Relaxed point defects in Ho2CoGa8 (P4/mmm)

Each is one defect in a periodic cell, named by the atoms that it adds and removes. Nearby atoms may have rearranged, and its site needn't be the most stable one. Unless it was free, the lattice is the bulk crystal's, which may come from another functional.

One interstitial H atom (Co2Ga16HHo4), relaxed in r2SCAN with the lattice free:
23
Lattice="-4.2055 -4.1992 -0.0054 -8.4111 0 -0.0109 21.0139 0 -10.9786" pbc="T T T"
Ga 6.274 -4.19 -9.733
Ga 10.479 -4.169 -9.728
Ga 8.376 -2.08 -9.723
Ga 12.561 -2.08 -9.713
Ga 6.256 -2.08 -7.787
Ho 4.17 -4.169 -7.655
Ho 8.375 -4.19 -7.65
Ga 10.466 -2.08 -7.604
Ga 8.158 -2.08 -5.682
Ga 6.263 -4.023 -5.536
Ga 4.065 -2.08 -5.48
Ga 6.263 -0.137 -5.536
H 0.697 -2.08 -4.171
Ho -0.004 -4.094 -3.411
Ho -0.004 -0.066 -3.411
Ga -2.183 -2.08 -3.296
Ga 2.249 -2.08 -3.144
Ga -6.32 -4.164 -1.293
Ga -2.115 -4.196 -1.288
Ga -4.139 -2.08 -1.278
Ga -0.054 -2.08 -1.254
Co -8.429 -4.178 -0.012
Co -4.223 -4.182 -0.007
